Relaxed structures: amorphous In78Si16Mg6 oxide

A learned potential made each cell by melting and quenching, and DFT then relaxed it at 0 K.

A cell of the glass, with its volume free (In30Mg2O59Si6), relaxed in r2SCAN+rVV10:
97
Lattice="10.8628 0 0 0 10.8628 0 0 0 10.8628" pbc="T T T"
O 0.012 1.917 0.09
In 9.481 8.382 0.13
In 5.519 3.587 0.158
O 0.958 8.779 0.194
O 3.284 0.022 0.275
In 7.584 0.522 0.422
O 7.243 2.534 0.427
Si 0.001 3.562 0.452
O 9.278 10.271 0.741
O 1.535 3.88 1.021
O 8.621 6.795 0.976
In 4.805 9.601 1.037
In 2.885 1.913 1.074
O 5.711 7.777 1.196
O 6.501 4.982 1.436
O 9.806 4.058 1.555
O 3.173 6.133 1.616
In 10.551 0.568 1.849
O 0.492 6.494 1.846
O 6.146 0.089 2.034
O 4.301 3.138 1.952
In 1.836 8.037 2.016
In 7.881 3.428 2.264
O 1.517 1.247 2.451
In 5.112 6.302 2.479
O 8.812 1.46 2.575
O 3.382 9.271 2.621
In 9.502 6.155 2.724
In 1.727 5.174 2.946
O 0.373 9.625 3.075
Si 5.837 0.805 3.411
O 6.513 2.294 3.688
O 4.24 0.952 3.756
O 8.078 4.992 3.835
O 9.232 7.957 3.786
In 2.321 10.699 3.795
O 2.367 7.116 3.992
In 4.285 3.142 4.117
O 2.265 3.662 4.213
O 4.878 5.097 4.173
O 5.8 7.584 4.239
Si 10.192 9.16 4.279
O 0.038 5.456 4.397
In 8.402 1.347 4.682
O 9.062 10.234 4.733
O 6.43 10.803 4.679
O 9.739 2.872 4.903
In 6.502 5.733 5.228
In 3.97 7.995 5.219
In 7.365 8.857 5.24
O 1.081 0.645 5.26
In 0.879 2.624 5.284
In 1.013 6.894 5.595
O 0.218 8.806 5.617
O 3.088 9.862 5.649
In 9.332 4.743 5.653
In 4.749 0.214 6.075
O 4.332 2.336 6.116
O 7.985 6.983 6.064
O 7.489 4.228 6.597
O 5.623 9.048 6.558
O 7.964 1.167 6.731
O 2.81 6.979 6.665
Mg 1.149 10.243 6.762
O 10.398 6.079 7.038
O 0.505 3.314 7.228
O 5.543 5.741 7.248
O 8.276 9.474 7.369
Si 8.794 0.13 7.717
O 10.407 0.299 7.735
Si 6.661 4.742 7.932
In 8.768 7.268 7.956
O 5.077 0.581 8.117
In 3.749 2.765 8.078
Mg 6.741 1.706 8.216
O 2.262 1.208 8.293
In 0.87 5.126 8.269
In 3.959 6.651 8.364
O 2.875 4.662 8.454
O 1.697 9.274 8.477
O 5.957 3.419 8.626
In 6.27 9.355 8.598
In 0.348 1.922 8.802
O 7.671 5.518 8.937
O 8.169 0.677 9.128
In 3.377 10.458 9.142
O 10.404 7.866 9.152
O 4.378 8.548 9.172
O 1.89 6.742 9.526
Si 1.103 8.202 9.534
O 7.684 8.106 9.586
O 10.781 4.104 9.783
O 4.914 5.619 10.096
O 3.672 2.924 10.235
O 6.044 10.365 10.384
In 2.929 5.047 10.697
In 6.827 6.533 10.761

A cell of the glass, with its volume free (In30Mg3O60Si6), relaxed in r2SCAN+rVV10:
99
Lattice="10.8375 0 0 0 10.8375 0 0 0 10.8375" pbc="T T T"
In 6.958 2.387 0.086
O 5.077 1.208 0.157
In 2.004 4.693 0.371
In 10.76 8.542 0.382
O 7.515 9.909 0.418
O 8.194 3.986 0.887
O 6.543 6.46 0.858
O 4.416 8.675 1.021
O 10.262 1.95 1.238
Mg 3.938 2.311 1.294
O 0.096 5.127 1.253
In 5.623 10.452 1.387
In 7.685 8.056 1.596
O 2.212 3.057 1.744
In 9.032 0.252 1.811
O 3.225 5.968 1.791
O 4.949 3.944 1.943
O 1.364 8.479 1.855
O 7.226 1.417 1.966
O 9.549 9.005 2.223
In 9.982 3.655 2.339
In 6.909 4.949 2.286
O 3.948 0.677 2.403
In 3.267 8.1 2.588
Si 4.06 5 2.848
O 6.495 9.251 2.841
O 8.043 6.575 3.124
O 0.72 0.7 3.476
O 5.141 6.084 3.483
In 1.78 2.485 3.628
O 8.379 3.822 3.645
In 0.259 8.39 3.598
Si 4.136 0.392 3.971
O 8.967 0.752 3.985
O 3.113 4.395 4.049
In 7.236 2.104 4.222
O 0.332 3.93 4.16
O 3.629 9.665 4.184
O 2.149 7.404 4.306
O 5.706 0.617 4.377
Si 10.46 0.488 4.631
O 5.779 3.584 4.581
O 10.209 6.801 4.628
Si 8.586 6.934 4.611
Mg 6.624 9.699 4.692
O 3.234 1.499 4.79
O 8.011 8.371 5.11
O 10.602 9.754 5.144
In 1.65 5.494 5.264
In 5.923 5.618 5.364
In 9.504 4.236 5.547
O 7.988 5.814 5.653
O 10.745 1.431 5.936
In 3.213 8.457 5.88
In 4.234 2.992 5.957
O 5.31 9.868 6.324
O 8.26 2.859 6.396
O 4.865 7.229 6.385
O 7.634 0.126 6.495
In 9.108 9.194 6.698
O 2.866 4.364 6.76
O 0.243 4.834 6.753
O 5.652 1.852 6.977
O 2.239 6.86 6.973
Si 6.108 0.305 7.053
O 5.48 4.586 7.084
O 2.169 9.57 7.357
In 1.152 0.547 7.459
Mg 9.275 1.549 7.472
O 2.877 1.807 7.513
O 9.597 7.361 7.551
In 4.024 5.854 7.922
In 7.006 3.464 7.997
O 9.997 10.54 7.964
In 0.532 6.622 8.1
In 5.514 8.694 8.101
In 1.519 3.53 8.155
O 7.615 8.904 8.347
O 0.121 2.058 8.628
O 5.694 10.809 8.622
O 8.389 4.876 8.811
In 7.967 6.9 8.848
O 5.843 6.819 8.971
Si 2.319 9.229 9.004
In 4.238 1.639 9.127
O 3.727 8.461 9.146
O 8.068 1.7 9.198
O 5.636 3.269 9.542
O 0.652 5.031 9.47
O 1.118 8.219 9.491
In 8.455 10.483 9.501
O 2.144 10.727 9.645
O 3.372 5.632 9.881
O 2.441 2.757 10.075
In 9.576 5.055 10.506
In 0.772 1.374 10.579
O 9.175 7.211 10.664
In 4.718 6.888 10.822
O 10.212 10.528 10.803

A cell of the glass, with its volume free (In30Mg2O59Si6), relaxed in r2SCAN+rVV10:
97
Lattice="10.7447 0 0 0 10.7447 0 0 0 10.7447" pbc="T T T"
O 5.68 6.389 0.024
O 0.566 7.744 0.235
In 7.092 1.16 0.275
O 5.618 2.802 0.475
In 6.907 4.712 0.454
O 8.111 8.419 0.478
O 5.862 10.152 0.474
O 8.347 2.898 0.714
In 1.303 0.894 1.086
O 10.661 4.567 1.076
O 3.073 4.716 1.192
In 3.947 10.136 1.206
O 3.173 8.069 1.261
O 3.266 1.39 1.422
O 10.529 10.136 1.44
In 4.442 6.379 1.848
O 8.185 5.646 1.899
In 1.117 8.396 2.136
O 7.671 0.494 2.186
In 4.124 3.107 2.168
In 7.351 9.126 2.229
O 5.654 4.689 2.368
O 0.032 2.124 2.465
In 9.212 3.7 2.503
In 1.449 4.739 2.476
O 5.665 7.982 2.481
Mg 9.533 0.644 2.65
O 2.051 10.055 2.943
O 1.225 6.652 3.173
O 8.951 7.913 3.265
O 4.611 10.516 3.276
Si 8.374 6.378 3.354
O 2.347 3.329 3.639
In 6.385 0.928 3.921
O 5.071 2.543 3.897
O 7.879 2.741 3.89
O 9.535 5.355 3.952
O 4.073 6.305 4.142
Si 3.213 10.255 4.087
O 7.146 9.704 4.295
In 0.966 1.893 4.434
O 7.074 6.321 4.369
In 6.304 4.263 4.484
In 5.475 7.978 4.531
O 9.86 0.577 4.589
O 2.673 0.783 4.943
In 0.294 6.394 5.011
O 3.525 8.972 5.026
In 9.117 9.408 5
O 0.197 8.441 5.413
O 10.591 3.222 5.523
Si 3.616 5.661 5.576
In 3.94 2.265 5.834
O 4.521 4.314 5.838
O 2.016 5.369 5.778
O 5.861 1.379 5.941
In 8.73 2.338 5.862
O 7.54 4.001 6.31
O 8.488 8.165 6.545
O 5.856 8.788 6.455
O 4.134 6.704 6.721
O 10.256 5.852 6.917
O 8.274 0.516 7.013
O 2.203 2.434 7.086
In 3.629 8.804 7.144
In 0.871 4.082 7.157
Si 7.107 8.226 7.358
In 10.63 8.153 7.465
O 3.92 0.107 7.629
In 6.071 0.199 7.563
In 8.313 5.345 7.633
O 6.787 6.75 7.972
O 1.829 8.366 8.03
O 9.751 2.246 8.095
Si 9.308 0.673 8.292
O 10.441 10.238 8.323
O 7.113 9.347 8.553
In 4.785 6.048 8.688
In 2.442 1.069 8.799
O 6.118 1.596 9.1
O 5.826 4.256 9.067
O 9.498 7.58 9.066
O 4.489 8.232 9.08
O 0.556 4.545 9.184
O 3.623 2.777 9.417
O 2.895 5.9 9.443
Si 5.212 2.859 9.6
O 8.562 4.874 9.676
O 8.765 0.529 9.856
In 2.509 7.929 9.951
In 9.942 3.107 10.051
Mg 2.321 4.169 10.101
O 1.048 2.085 10.164
In 6.275 8.332 10.226
In 10.213 6.077 10.323
In 9.766 9.296 10.33
O 2.375 10.257 10.387

A cell of the glass, with its volume free (In30Mg2O61Si7), relaxed in r2SCAN+rVV10:
100
Lattice="10.9638 0 0 0 10.9638 0 0 0 10.9638" pbc="T T T"
O 1.116 4.532 0.038
O 9.181 5.457 0.061
O 7.087 7.735 0.119
In 3.525 9.368 0.084
O 8.001 10.646 0.128
O 1.605 7.987 0.282
O 10.514 2.529 0.46
O 9.704 8.729 0.514
In 6.198 0.694 0.573
O 4.324 1.512 1.025
In 0.732 0.606 1.092
In 8.801 3.591 1.249
O 5.251 9.804 1.161
Si 8.929 9.966 1.299
O 3.031 6.15 1.363
In 8.633 7.148 1.401
O 5.468 5.303 1.592
O 2.297 10.238 1.691
O 7.418 2.126 1.754
O 3.247 3.683 2.061
O 10.005 10.865 2.147
In 1.097 3.774 2.204
Si 3.951 5.141 2.223
In 1.25 7.214 2.221
O 8.03 9.22 2.478
O 8.239 5.479 2.585
O 1.342 1.755 2.779
In 3.761 1.781 2.989
O 10.055 3.553 2.966
O 10.24 7.55 3.018
O 2.9 8.127 3.149
In 5.954 9.6 3.081
Si 2.573 9.726 3.221
Si 6.919 2.156 3.338
O 1 5.488 3.313
O 5.858 0.906 3.365
O 6.065 3.466 3.667
In 6.416 5.476 3.681
O 4.161 5.446 3.811
O 3.899 10.38 3.856
In 10.368 1.665 4.033
In 9.912 5.563 4.03
Mg 10.2 9.361 4.048
O 5.79 7.648 4.051
O 1.245 9.92 4.145
O 8.173 1.936 4.326
In 3.838 7.167 4.899
O 3.74 1.882 5.014
O 6.71 10.054 5.053
O 9.868 10.958 5.093
O 7.755 6.059 5.232
Mg 5 0.31 5.356
O 0.328 2.829 5.5
In 7.387 8.175 5.492
O 2.073 7.724 5.829
O 9.485 8.425 5.867
In 8.062 0.552 6.021
O 10.392 5.438 6.03
In 2.263 2.575 6.215
In 1.879 9.774 6.204
O 4.004 9.848 6.704
O 2.353 4.588 6.814
O 4.555 6.515 6.83
O 1.688 0.718 6.91
O 6.1 1.048 6.909
In 1.1 6.253 6.854
In 10.145 3.58 7.066
O 8.705 2.166 7.24
O 6.143 4.044 7.254
In 7.262 5.769 7.261
Si 9.686 9.089 7.359
O 6.874 7.822 7.516
O 0.309 9.434 7.632
In 4.209 4.525 7.691
O 8.552 10.217 7.676
In 4.797 8.286 7.941
O 3.562 2.415 8.205
In 4.6 0.425 8.265
In 7.015 2.468 8.321
O 9.023 4.996 8.258
O 9.392 8.107 8.691
O 0.334 2.944 8.763
O 1.138 6.859 8.807
In 1.28 0.68 8.86
O 5.674 9.766 9.182
O 6.907 5.607 9.431
O 3.021 10.562 9.439
In 7.604 9.065 9.457
O 5.708 1.679 9.741
Si 8.347 4.897 9.738
In 0.178 8.554 9.815
O 4.035 4.786 9.851
O 4.062 7.571 9.888
O 8.043 3.343 10.121
Si 0.614 3.13 10.339
In 2.382 6.148 10.278
O 0.215 10.643 10.261
In 3.879 2.722 10.379
O 1.847 2.023 10.592
In 5.555 6.376 10.78

A cell of the glass, with its volume free (In30Mg3O60Si6), relaxed in r2SCAN+rVV10:
99
Lattice="10.8904 0 0 0 10.8904 0 0 0 10.8904" pbc="T T T"
In 8.468 3.143 0.243
O 4.433 8.692 0.231
Mg 4.855 1.604 0.274
O 2.23 5.988 0.362
In 10.147 8.727 0.415
Si 7.368 10.887 0.424
O 7.549 6.761 0.562
In 5.494 6.967 0.621
O 4.967 4.991 0.874
O 8.038 9.5 0.907
In 2.981 4.11 1.033
In 0.481 1.446 1.302
O 10.796 6.873 1.449
O 6.368 0.699 1.481
Si 1.529 6.744 1.638
O 2.039 8.278 1.826
O 9.647 2.388 1.852
O 4.333 2.596 2.012
O 7.744 4.216 1.967
In 9.086 5.798 2.022
O 1.613 3.109 2.137
In 3.979 9.096 2.307
O 10.216 9.396 2.419
O 1.605 0.242 2.525
In 5.761 4.084 2.564
O 4.916 7.28 2.738
O 2.029 5.789 2.88
In 8.383 9.41 3.23
O 4.191 10.857 3.239
In 2.957 1.645 3.339
O 8.2 7.099 3.483
In 1.072 9.357 3.483
In 6.091 0.7 3.6
In 8.798 2.947 3.673
O 10.069 4.763 3.679
Mg 1.098 4.2 3.793
O 8.248 0.655 3.886
O 6.694 2.733 3.863
O 6.432 9.418 3.877
O 5.145 5.116 4.329
In 6.306 7.373 4.422
O 2.786 8.465 4.414
In 3.371 6.359 4.474
O 1.765 2.565 4.691
O 10.74 7.731 4.894
O 4.826 1.748 5.239
In 9.273 6.166 5.166
O 0.427 10.242 5.378
O 8.027 4.439 5.504
O 1.859 5.241 5.516
O 8.828 9.455 5.587
In 5.957 3.583 5.704
O 9.904 2.159 5.785
Si 10.397 8.989 5.85
In 8.472 0.627 5.944
O 4.74 7.371 5.933
O 2.89 0.26 6.123
In 1.001 1.363 6.106
In 3.634 9.162 6.192
O 7.631 7.145 6.314
Si 4.294 0.995 6.585
O 7.198 2.123 6.783
O 10.43 5.316 6.937
Si 1.208 4.905 6.966
O 5.173 10.548 7.044
In 9.054 3.643 7.097
O 1.306 3.349 7.438
O 5.321 4.615 7.366
O 10.388 8.564 7.41
In 5.966 6.581 7.588
O 4.156 2.021 7.806
In 8.23 8.752 7.76
O 8.61 10.876 8.013
O 0.985 0.593 8.091
O 1.643 5.976 8.117
O 3.149 8.797 8.259
Mg 10.866 7.025 8.498
O 6.393 8.393 8.568
In 7.119 1.491 8.724
O 8.953 2.757 8.918
In 2.363 2.178 8.961
O 7.321 5.49 9.022
In 4.863 9.692 9.22
In 10.168 1.039 9.267
O 4.715 6.359 9.45
In 5.282 4.3 9.451
In 2.784 7.029 9.498
O 9.168 7.447 9.504
In 1.75 10.015 9.481
O 0.974 8.104 9.885
O 3.412 0.311 10.021
O 6.347 10.888 9.987
Si 8.291 6.175 10.112
O 3.652 3.195 10.202
O 0.711 2.272 10.29
O 6.422 2.768 10.269
O 8.513 1.002 10.723
O 9.325 5.071 10.745
O 0.077 10.545 10.693

A cell of the glass, with its volume free (In30Mg2O59Si6), relaxed in r2SCAN+rVV10:
97
Lattice="10.8864 0 0 0 10.8864 0 0 0 10.8864" pbc="T T T"
In 7.502 0.06 0.342
In 4.475 10.615 0.306
O 6.058 9.06 0.52
In 1.612 1.392 0.679
O 7.974 3.951 0.837
O 4.262 4.199 0.941
O 0.08 4.543 0.856
In 8.85 8.226 1.091
In 2.14 4.803 1.288
In 6.199 5.149 1.293
O 5.947 0.987 1.391
O 0.124 8.24 1.464
O 4.685 6.88 1.591
O 2.785 10.724 1.607
O 10.688 1.33 1.652
Si 5.883 8.038 1.738
In 9.78 3.217 1.934
O 7.219 7.077 1.913
O 2.196 2.888 2.095
O 8.267 9.93 2.132
Si 0.691 8.123 3.047
In 9.739 0.13 3.059
O 8.541 1.973 3.126
O 6.036 4.064 3.082
O 2.3 8.451 3.112
O 5.312 8.788 3.062
In 3.952 3.449 3.186
In 6.512 1.642 3.306
O 2.771 5.289 3.303
O 0.295 6.695 3.604
In 3.801 7.145 3.61
In 3.138 10.636 3.618
O 10.312 3.887 3.841
O 10.852 9.352 3.825
O 4.419 1.537 3.937
In 0.977 4.986 4.485
O 1.652 0.741 4.681
O 6.752 0.237 4.805
In 6.468 4.957 5.018
In 6.068 9.154 4.961
O 9.732 0.465 5.138
In 9.387 2.587 5.199
O 5.061 6.792 5.232
O 4.069 9.656 5.206
O 4.522 3.941 5.347
O 8.224 5.997 5.28
O 8.037 8.71 5.374
O 7.39 3.095 5.467
Mg 4.476 2.041 5.876
In 0.055 9.712 5.944
Si 1.45 1.482 6.085
O 0.472 2.816 6.093
Si 8.576 7.333 6.068
O 1.991 5.321 6.264
O 10.16 7.616 6.367
O 1.718 8.549 6.381
In 8.036 10.857 6.403
O 2.773 2.08 6.849
In 4.126 5.355 6.878
In 3.602 8.891 7.042
O 0.941 0.386 7.195
O 6.235 9.855 7.245
O 5.596 1.559 7.399
O 8.76 1.727 7.43
O 6.214 4.934 7.351
In 1.049 6.905 7.386
In 7.127 3.019 7.568
O 7.95 7.354 7.626
O 9.562 10.083 7.646
In 1.492 3.724 7.887
O 3.61 7.081 8.028
Si 5.455 0.098 8.135
O 3.859 10.604 8.124
O 0.198 5.266 8.32
Mg 2.275 0.787 8.709
O 3.401 4.332 8.658
In 9.288 8.456 8.835
In 10.195 0.907 8.911
In 7.346 5.878 8.909
O 8.532 4.128 9.085
O 0.39 7.855 9.248
O 0.895 2.303 9.283
O 5.988 0.149 9.648
O 6.421 2.979 9.731
In 4.409 3.171 10.033
O 0.96 10.774 10.058
O 5.803 5.939 10.226
In 10.789 5.9 10.232
In 3.957 6.891 10.158
O 3.391 1.418 10.281
Si 7.946 3.175 10.289
O 8.871 6.835 10.303
O 8.711 1.738 10.402
O 3.437 8.889 10.392
O 8.954 9.707 10.411
In 1.432 8.904 10.795
O 2.036 6.391 10.876
